Relaxed crystal structures

ZnGeO3 (P-31c), relaxed in r2SCAN:
{"group": "P-31c", "cell": {"a": 4.964, "c": 9.351}, "sites": [["Zn", "4f", "1/3", "2/3", 0.5598], ["Ge", "2a", 0, 0, 0.25], ["Ge", "2c", "1/3", "2/3", 0.25], ["O", "12i", 0.0391, 0.3387, 0.3636]]}

ZnGeO3 (R-3), relaxed in r2SCAN:
{"group": "R-3", "cell": {"a": 4.964, "c": 41.888}, "sites": [["Zn", "6c", 0, 0, 0.0429], ["Zn", "6c", 0, 0, 0.1802], ["Zn", "6c", 0, 0, 0.2661], ["Ge", "6c", 0, 0, 0.3367], ["Ge", "6c", 0, 0, 0.111], ["Ge", "6c", 0, 0, 0.4441], ["O", "18f", 0.3766, 0.0152, 0.0252], ["O", "18f", 0.3724, 0.0056, 0.2479], ["O", "18f", 0.9949, 0.6274, 0.1971]]}

ZnGeO3 (C2/m), relaxed in r2SCAN:
{"group": "C2/m", "cell": {"a": 5.061, "b": 8.594, "c": 5.305, "beta": 115.66}, "sites": [["Zn", "4i", 0.1701, 0, 0.354], ["Ge", "4g", 0, 0.328, 0], ["O", "4i", 0.728, 0, 0.2326], ["O", "8j", 0.2813, 0.1807, 0.2102]]}

ZnGeO3 (C2/c), relaxed in r2SCAN:
{"group": "C2/c", "cell": {"a": 4.983, "b": 8.741, "c": 9.808, "beta": 102.63}, "sites": [["Zn", "8f", 0.0762, 0.8811, 0.4245], ["Ge", "4e", 0, 0.2302, 0.25], ["Ge", "4e", 0, 0.5575, 0.25], ["O", "8f", 0.8671, 0.0782, 0.3683], ["O", "8f", 0.4065, 0.8937, 0.3543], ["O", "8f", 0.8569, 0.7043, 0.3543]]}

ZnGeO3 (P3112), relaxed in r2SCAN:
{"group": "P3_112", "cell": {"a": 5.015, "c": 14.356}, "sites": [["Zn", "6c", 0.1586, 0.3073, 0.2828], ["Ge", "3b", 0.4772, 0.5228, "5/6"], ["Ge", "3b", 0.8054, 0.1946, "5/6"], ["O", "6c", 0.7729, 0.9151, 0.2454], ["O", "6c", 0.5048, 0.2828, 0.2367], ["O", "6c", 0.1424, 0.6603, 0.2359]]}
